Relaxed structures: P42/mnm RuIn3(101) on P42/mnm SnO2(110)

1 cell of RuIn3(101) on 3 of SnO2(110), with [010] along [1-10]; the film is strained by −4.1% and −4.9% in the plane and +3.8% along its normal. The learned potential PET-MAD placed the film on the substrate, for up to three pairs of terminations. DFT then relaxed up to 6 Å on each side of the interface, with the rest of the substrate held and the rest of the film rigid, and the same atoms of each slab alone.

The interface (60 In, 72 O, 20 Ru and 36 Sn atoms), relaxed in r2SCAN+rVV10:
188
Lattice="0 6.7203 0 -9.6145 0 0 0 0 60.48" pbc="T T F"
O -6.411 0 6.871
O -3.206 0 6.871
O -0.001 0 6.871
O -8.012 2.111 8.044
O -4.807 2.111 8.044
O -1.602 2.111 8.044
O -8.013 4.6 8.041
O -4.808 4.6 8.041
O -1.603 4.6 8.041
Sn -8.012 6.716 8.036
Sn -4.808 6.716 8.036
Sn -1.603 6.716 8.036
Sn -6.411 3.356 8.307
Sn -3.206 3.356 8.307
Sn -0.001 3.356 8.307
O -9.613 6.716 9.484
O -6.408 6.716 9.484
O -3.203 6.716 9.484
O -6.41 3.359 10.3
O -3.205 3.359 10.3
O -0.001 3.359 10.3
Sn -6.41 6.718 11.53
Sn -3.205 6.718 11.53
Sn 0 6.718 11.53
O -8.012 1.313 11.577
O -4.807 1.313 11.577
O -1.602 1.313 11.577
Sn -8.012 3.358 11.619
Sn -4.808 3.358 11.619
Sn -1.603 3.358 11.619
O -8.012 5.403 11.578
O -4.807 5.403 11.578
O -1.603 5.403 11.578
O -6.41 3.36 12.876
O -3.205 3.36 12.876
O 0 3.36 12.876
O -6.41 0 13.624
O -3.205 0 13.624
O 0 0 13.624
Sn -8.012 0 14.93
Sn -4.807 0 14.93
Sn -1.602 0 14.93
O -8.012 2.054 14.93
O -4.807 2.054 14.93
O -1.602 2.054 14.93
Sn -6.41 3.36 14.93
Sn -3.205 3.36 14.93
Sn 0 3.36 14.93
O -8.012 4.666 14.93
O -4.807 4.666 14.93
O -1.602 4.666 14.93
O -6.41 0 16.236
O -3.205 0 16.236
O 0 0 16.236
O -6.41 3.36 16.984
O -3.205 3.36 16.984
O 0 3.36 16.984
Sn -6.41 0 18.29
Sn -3.205 0 18.29
Sn 0 0 18.29
O -8.012 1.306 18.29
O -4.807 1.306 18.29
O -1.602 1.306 18.29
Sn -8.012 3.36 18.29
Sn -4.807 3.36 18.29
Sn -1.602 3.36 18.29
O -8.012 5.414 18.29
O -4.807 5.414 18.29
O -1.602 5.414 18.29
O -6.41 3.36 19.596
O -3.205 3.36 19.596
O 0 3.36 19.596
O -6.41 0 20.344
O -3.205 0 20.344
O 0 0 20.344
Sn -7.994 0.02 21.612
Sn -1.611 0.014 21.603
O -8.015 2.073 21.633
O -1.601 2.069 21.646
O -1.593 4.683 21.642
Sn -4.808 0.02 21.694
O -4.805 2.072 21.66
Sn -6.414 3.378 21.659
Sn -3.199 3.38 21.662
Sn -0.001 3.373 21.655
O -8.018 4.687 21.659
O -4.81 4.686 21.666
O -9.607 0.066 22.878
O -3.159 0.011 22.965
O -6.445 0.051 22.989
O -6.459 3.369 23.71
O -3.167 3.397 23.714
O -0.008 3.371 23.723
Sn -9.6 0.062 24.846
O -4.716 1.379 24.85
O -4.857 5.38 24.897
Sn -3.175 0.037 25.021
Sn -4.821 3.372 25.02
Sn -8.037 3.452 25.034
O -1.464 5.456 24.991
Sn -6.351 0.034 25.069
Sn -1.608 3.411 25.053
O -8.057 5.486 25.089
O -8.147 1.393 25.17
O -1.532 1.356 25.177
O -6.451 3.247 26.367
O -0.032 3.506 26.418
O -3.21 3.579 26.375
In -6.891 1.332 27.461
In -3.339 5.522 27.476
In -9.517 2.677 28.318
In -6.353 5.841 29.464
Ru -8.362 0.753 29.586
In -1.498 0.647 29.904
Ru -3.813 5.991 29.942
In -4.432 1.802 30.061
In -9.148 5.12 30.144
In -2.314 3.961 30.584
In -7.093 2.771 30.783
Ru -0.154 2.809 31.151
Ru -4.895 4.215 31.181
In -8.573 0.643 32.347
In -3.79 6.284 32.548
In -6.627 5.105 32.929
In -1.699 1.793 32.98
In -4.561 2.851 33.508
In -9.402 4.103 33.506
Ru -3.36 0.787 34.738
Ru -8.176 6.192 34.739
In -6.004 0.811 35.187
In -1.19 6.212 35.208
In -8.862 1.814 35.594
In -4.057 5.175 35.592
In -2.119 2.82 35.992
In -6.928 4.142 35.982
Ru -4.761 2.839 36.446
Ru -9.561 4.157 36.441
In -3.564 0.733 37.643
In -8.367 6.231 37.653
In -6.372 1.811 38.214
In -1.566 5.169 38.213
In -9.185 2.898 38.781
In -4.376 4.111 38.777
Ru -7.985 0.787 39.979
Ru -3.186 6.192 39.98
In -1.015 0.811 40.428
In -5.815 6.212 40.449
In -3.872 1.814 40.835
In -8.681 5.175 40.834
In -6.744 2.82 41.234
In -1.938 4.142 41.224
Ru -9.386 2.839 41.687
Ru -4.571 4.157 41.682
In -8.189 0.733 42.885
In -3.378 6.231 42.895
In -1.382 1.811 43.455
In -6.191 5.169 43.455
In -4.196 2.898 44.023
In -9.001 4.111 44.019
Ru -2.995 0.787 45.221
Ru -7.811 6.192 45.222
In -5.639 0.811 45.67
In -0.825 6.212 45.691
In -8.497 1.814 46.077
In -3.692 5.175 46.075
In -1.754 2.82 46.475
In -6.563 4.142 46.465
Ru -4.396 2.839 46.929
Ru -9.196 4.157 46.924
In -3.2 0.733 48.126
In -8.003 6.231 48.136
In -6.011 1.817 48.677
In -1.218 5.172 48.692
In -8.843 2.934 49.223
In -4.014 3.993 49.305
Ru -7.694 0.802 50.352
Ru -2.882 6.179 50.383
In -5.497 6.263 50.805
In -0.783 0.842 50.903
In -8.426 5.24 51.393
In -6.394 2.691 51.762
In -1.644 4.147 51.789
In -3.483 1.717 51.873
Ru -9.025 2.81 51.947
Ru -4.328 4.21 52.071
In -8.239 0.847 53.547
In -3.272 6.092 53.635
In -6.345 5.176 53.651

The strained slab of P42/mnm RuIn3(101) alone (60 In and 20 Ru atoms), relaxed in r2SCAN+rVV10:
80
Lattice="0 6.7203 0 -9.6145 0 0 0 0 40.32" pbc="T T F"
In -6.84 1.813 7.153
In -2.143 5.276 7.444
In -0.153 3.007 7.776
In -6.44 6.073 9.015
Ru -8.54 0.946 9.069
In -4.451 2.068 9.252
Ru -3.832 6.177 9.28
In -1.617 0.921 9.44
In -9.242 5.269 9.684
In -7.163 2.934 10.242
In -2.4 4.156 10.402
Ru -4.989 4.383 10.625
Ru -0.203 2.922 10.732
In -8.62 0.776 11.839
In -3.956 6.53 11.912
In -6.697 5.217 12.416
In -1.744 1.867 12.524
In -4.631 2.981 12.948
In -9.477 4.217 13.033
Ru -3.456 0.9 14.211
Ru -8.272 6.304 14.213
In -6.1 0.924 14.66
In -1.286 6.325 14.681
In -8.958 1.927 15.067
In -4.153 5.288 15.066
In -2.215 2.933 15.466
In -7.024 4.255 15.456
Ru -4.857 2.952 15.92
Ru -0.043 4.27 15.914
In -3.661 0.846 17.117
In -8.464 6.344 17.127
In -6.468 1.924 17.688
In -1.663 5.282 17.687
In -9.281 3.011 18.255
In -4.472 4.224 18.251
Ru -8.081 0.9 19.453
Ru -3.282 6.304 19.454
In -1.111 0.924 19.902
In -5.911 6.325 19.923
In -3.968 1.927 20.309
In -8.778 5.288 20.308
In -6.84 2.933 20.707
In -2.034 4.255 20.697
Ru -9.482 2.952 21.161
Ru -4.668 4.27 21.156
In -8.286 0.846 22.358
In -3.474 6.344 22.369
In -1.478 1.924 22.929
In -6.287 5.282 22.928
In -4.292 3.011 23.497
In -9.097 4.224 23.493
Ru -3.091 0.9 24.694
Ru -7.907 6.304 24.696
In -5.736 0.924 25.143
In -0.921 6.325 25.164
In -3.788 5.288 25.549
In -8.593 1.927 25.55
In -1.85 2.933 25.949
In -6.659 4.255 25.939
Ru -4.493 2.952 26.403
Ru -9.292 4.27 26.398
In -3.296 0.846 27.6
In -8.099 6.344 27.61
In -6.107 1.93 28.151
In -1.314 5.285 28.165
In -8.939 3.047 28.697
In -4.111 4.106 28.779
Ru -7.79 0.915 29.826
Ru -2.978 6.292 29.857
In -5.593 6.376 30.279
In -0.879 0.955 30.377
In -8.523 5.353 30.867
In -6.49 2.804 31.236
In -3.579 1.83 31.347
In -1.74 4.26 31.263
Ru -9.121 2.923 31.421
Ru -4.424 4.323 31.544
In -8.336 0.96 33.021
In -6.442 5.289 33.125
In -3.369 6.205 33.109

The strained slab of P42/mnm RuIn3(101) alone (60 In and 20 Ru atoms), relaxed in r2SCAN+rVV10:
80
Lattice="0 6.7203 0 -9.6145 0 0 0 0 40.32" pbc="T T F"
In -5.439 0.369 7.249
In -2.849 5.337 7.436
In -0.397 1.117 7.624
Ru -3.014 1.148 8.008
Ru -7.833 6.523 8.002
In -6.644 4.566 9.135
In -1.957 3.176 9.256
In -4.785 2.237 9.581
In -9.568 5.412 9.562
In -7.587 1.196 10.166
In -2.717 6.684 10.332
Ru -6.347 3.238 11.418
Ru -1.536 4.558 11.478
In -8.969 3.243 11.919
In -4.173 4.545 11.915
In -7.05 5.585 12.283
In -2.232 2.234 12.377
In -5.109 1.196 12.658
In -0.287 6.601 12.663
Ru -7.731 1.202 13.137
Ru -2.931 6.604 13.142
In -6.537 3.276 14.349
In -1.734 4.498 14.339
In -9.351 2.214 14.909
In -4.542 5.576 14.909
In -2.546 1.156 15.473
In -7.355 6.663 15.477
Ru -1.356 3.237 16.676
Ru -6.155 4.553 16.675
In -3.985 3.257 17.145
In -8.799 4.576 17.124
In -6.851 2.22 17.53
In -2.042 5.579 17.531
In -0.108 1.187 17.919
In -4.914 6.585 17.929
Ru -2.741 1.202 18.378
Ru -7.556 6.604 18.383
In -1.548 3.276 19.591
In -6.359 4.498 19.58
In -4.361 2.214 20.151
In -9.166 5.576 20.151
In -7.171 1.156 20.715
In -2.365 6.663 20.719
Ru -5.981 3.237 21.918
Ru -1.165 4.553 21.916
In -8.61 3.257 22.386
In -3.809 4.576 22.366
In -1.862 2.22 22.771
In -6.667 5.579 22.773
In -4.733 1.187 23.161
In -9.538 6.585 23.171
Ru -7.366 1.202 23.619
Ru -2.566 6.604 23.625
In -6.173 3.276 24.832
In -1.37 4.498 24.822
In -8.986 2.214 25.392
In -4.177 5.576 25.392
In -2.181 1.156 25.956
In -6.99 6.663 25.96
Ru -0.991 3.237 27.159
Ru -5.79 4.553 27.158
In -3.646 3.224 27.63
In -8.436 4.553 27.627
In -1.687 5.58 27.942
In -6.483 2.23 28.025
In -9.374 1.18 28.394
In -4.571 6.581 28.406
Ru -2.403 1.183 28.807
Ru -7.207 6.594 28.852
In -1.224 3.311 29.972
In -5.993 4.546 30.141
In -3.973 1.991 30.781
In -8.761 5.675 30.75
In -2.023 6.468 31.031
In -6.982 1.34 31.069
Ru -5.691 3.181 32.259
Ru -0.873 4.455 32.28
In -1.01 1.898 32.812
In -3.46 4.34 32.854
In -8.043 3.829 33.091

The interface (60 In, 72 O, 20 Ru and 36 Sn atoms), relaxed in r2SCAN+rVV10:
188
Lattice="0 6.7203 0 -9.6145 0 0 0 0 60.48" pbc="T T F"
O -6.411 0 6.528
O -3.206 0 6.528
O -0.001 0 6.528
O -8.012 2.111 7.701
O -4.807 2.111 7.701
O -1.602 2.111 7.701
O -8.013 4.6 7.699
O -4.808 4.6 7.699
O -1.603 4.6 7.699
Sn -8.012 6.716 7.694
Sn -4.808 6.716 7.694
Sn -1.603 6.716 7.694
Sn -6.411 3.356 7.964
Sn -3.206 3.356 7.964
Sn -0.001 3.356 7.964
O -9.613 6.716 9.141
O -6.408 6.716 9.141
O -3.203 6.716 9.141
O -6.41 3.359 9.957
O -3.205 3.359 9.957
O -0.001 3.359 9.957
O -8.012 1.313 11.235
O -4.807 1.313 11.235
O -1.602 1.313 11.235
O -8.012 5.403 11.236
O -4.807 5.403 11.236
O -1.603 5.403 11.236
Sn -6.41 6.718 11.188
Sn -3.205 6.718 11.188
Sn 0 6.718 11.188
Sn -8.012 3.358 11.277
Sn -4.808 3.358 11.277
Sn -1.603 3.358 11.277
O -6.41 3.36 12.534
O -3.205 3.36 12.534
O 0 3.36 12.534
O -6.41 0 13.282
O -3.205 0 13.282
O 0 0 13.282
Sn -8.012 0 14.588
Sn -4.807 0 14.588
Sn -1.602 0 14.588
O -8.012 2.054 14.588
O -4.807 2.054 14.588
O -1.602 2.054 14.588
Sn -6.41 3.36 14.588
Sn -3.205 3.36 14.588
Sn 0 3.36 14.588
O -8.012 4.666 14.588
O -4.807 4.666 14.588
O -1.602 4.666 14.588
O -6.41 0 15.894
O -3.205 0 15.894
O 0 0 15.894
O -6.41 3.36 16.642
O -3.205 3.36 16.642
O 0 3.36 16.642
Sn -6.41 0 17.948
Sn -3.205 0 17.948
Sn 0 0 17.948
O -8.012 1.306 17.948
O -4.807 1.306 17.948
O -1.602 1.306 17.948
Sn -8.012 3.36 17.948
Sn -4.807 3.36 17.948
Sn -1.602 3.36 17.948
O -8.012 5.414 17.948
O -4.807 5.414 17.948
O -1.602 5.414 17.948
O -6.41 3.36 19.254
O -3.205 3.36 19.254
O 0 3.36 19.254
O -6.41 0 20.002
O -3.205 0 20.002
O 0 0 20.002
O -8.018 2.033 21.329
O -4.816 2.038 21.329
Sn -9.609 3.352 21.298
Sn -3.214 3.354 21.299
O -1.602 4.645 21.281
O -8.01 4.651 21.27
O -4.823 4.655 21.303
Sn -7.996 6.7 21.265
Sn -4.816 6.706 21.349
Sn -1.618 6.7 21.26
O -1.602 2.038 21.351
Sn -6.42 3.349 21.352
O -9.614 6.624 22.527
O -3.177 6.632 22.619
O -6.456 6.672 22.654
O -3.212 3.428 23.341
O -9.579 3.436 23.355
O -6.465 3.407 23.429
O -4.764 1.361 24.403
Sn -0.02 6.659 24.489
O -1.549 1.256 24.567
Sn -1.599 3.295 24.552
Sn -6.411 0.019 24.728
Sn -3.239 0.022 24.671
O -8.19 1.304 24.726
Sn -4.798 3.353 24.742
O -4.815 5.372 24.71
Sn -8.047 3.352 24.797
O -8.092 5.404 24.893
O -1.562 5.397 24.865
O -3.066 3.32 26.016
O -0.147 3.317 26.048
O -6.409 3.116 26.077
In -6.421 1.196 27.266
In -3.062 0.207 27.441
In -1.512 4.221 27.446
In -9.28 0.499 29.227
Ru -1.834 5.88 29.433
Ru -6.756 0.625 29.759
In -4.514 5.731 29.828
In -7.386 4.788 29.953
In -2.432 1.536 30.262
In -5.211 2.638 30.416
In -0.468 3.852 30.594
Ru -7.867 2.368 31.01
Ru -3.101 3.829 31.209
In -1.915 5.944 32.3
In -6.759 0.34 32.413
In -9.611 1.538 32.803
In -4.704 4.818 32.939
In -7.577 3.788 33.382
In -2.759 2.541 33.486
Ru -1.538 0.444 34.651
Ru -6.354 5.849 34.653
In -4.182 0.468 35.1
In -8.983 5.869 35.121
In -7.04 1.471 35.507
In -2.235 4.832 35.506
In -0.297 2.477 35.906
In -5.106 3.799 35.896
Ru -2.939 2.497 36.36
Ru -7.739 3.814 36.354
In -1.743 0.39 37.556
In -6.546 5.888 37.567
In -4.55 1.468 38.127
In -9.359 4.826 38.127
In -7.363 2.555 38.695
In -2.554 3.768 38.691
Ru -6.163 0.444 39.893
Ru -1.364 5.849 39.894
In -8.807 0.468 40.342
In -3.993 5.869 40.363
In -2.05 1.471 40.749
In -6.86 4.832 40.748
In -4.922 2.477 41.147
In -0.116 3.799 41.137
Ru -7.564 2.497 41.601
Ru -2.749 3.814 41.596
In -6.367 0.39 42.798
In -1.556 5.888 42.808
In -9.175 1.468 43.369
In -4.369 4.826 43.368
In -2.373 2.555 43.936
In -7.179 3.768 43.932
Ru -1.173 0.444 45.134
Ru -5.989 5.849 45.136
In -3.817 0.468 45.583
In -8.618 5.869 45.604
In -6.675 1.471 45.99
In -1.87 4.832 45.989
In -9.546 2.477 46.389
In -4.741 3.799 46.379
Ru -2.574 2.497 46.843
Ru -7.374 3.814 46.837
In -1.378 0.39 48.04
In -6.181 5.888 48.05
In -4.195 1.471 48.61
In -8.985 4.83 48.625
In -2.224 3.793 49.107
In -6.989 2.64 49.157
Ru -5.855 0.464 50.324
Ru -1.055 5.817 50.332
In -3.728 5.795 50.791
In -8.505 0.419 50.899
In -1.737 1.502 50.987
Ru -7.152 2.489 51.749
In -9.361 3.8 51.687
In -6.502 4.99 51.712
In -4.576 2.28 51.85
Ru -2.413 3.777 52.125
In -1.451 6.014 53.177
In -4.327 4.775 53.892
In -1.757 2.045 53.982

The strained slab of P42/mnm RuIn3(101) alone (60 In and 20 Ru atoms), relaxed in r2SCAN+rVV10:
80
Lattice="0 6.7203 0 -9.6145 0 0 0 0 40.32" pbc="T T F"
In -5.712 0.603 6.928
In -2.766 0.748 6.983
In -2.667 3.619 7.649
In -9.465 0.428 8.74
Ru -2.038 5.816 8.915
Ru -6.926 0.447 9.229
In -4.666 5.687 9.338
In -7.569 4.639 9.362
In -5.432 2.518 9.936
In -2.611 1.358 9.992
In -0.62 3.778 10.011
Ru -8.057 2.262 10.478
Ru -3.285 3.724 10.638
In -2.047 5.768 11.807
In -6.964 0.233 11.872
In -0.158 1.427 12.284
In -4.885 4.726 12.396
In -7.748 3.686 12.839
In -2.93 2.465 12.971
Ru -1.724 0.343 14.119
Ru -6.54 5.748 14.12
In -4.368 0.367 14.568
In -9.169 5.768 14.589
In -7.226 1.37 14.975
In -2.421 4.731 14.974
In -0.483 2.376 15.373
In -5.292 3.698 15.364
Ru -3.125 2.395 15.827
Ru -7.925 3.713 15.822
In -1.929 0.289 17.024
In -6.731 5.787 17.035
In -4.736 1.367 17.595
In -9.545 4.725 17.595
In -7.549 2.454 18.163
In -2.74 3.667 18.159
Ru -6.349 0.343 19.36
Ru -1.55 5.748 19.362
In -8.993 0.367 19.809
In -4.179 5.768 19.83
In -2.236 1.37 20.216
In -7.045 4.731 20.215
In -5.108 2.376 20.615
In -0.302 3.698 20.605
Ru -7.75 2.395 21.069
Ru -2.935 3.713 21.064
In -6.553 0.289 22.266
In -1.742 5.787 22.276
In -9.36 1.367 22.837
In -4.555 4.725 22.836
In -2.559 2.454 23.404
In -7.365 3.667 23.4
Ru -1.359 0.343 24.602
Ru -6.175 5.748 24.603
In -4.003 0.367 25.051
In -8.804 5.768 25.072
In -6.861 1.37 25.458
In -2.056 4.731 25.457
In -4.927 3.698 25.846
In -0.118 2.376 25.856
Ru -2.76 2.395 26.31
Ru -7.56 3.713 26.305
In -1.564 0.289 27.507
In -6.367 5.787 27.518
In -4.381 1.37 28.078
In -9.171 4.729 28.093
In -7.175 2.538 28.624
In -2.41 3.692 28.575
Ru -6.041 0.363 29.792
Ru -1.241 5.716 29.799
In -3.914 5.694 30.258
In -8.69 0.318 30.367
In -1.923 1.401 30.454
Ru -7.338 2.388 31.216
In -9.547 3.699 31.155
In -6.688 4.889 31.179
In -4.762 2.179 31.317
Ru -2.599 3.675 31.593
In -1.637 5.913 32.644
In -1.943 1.944 33.45
In -4.513 4.674 33.36
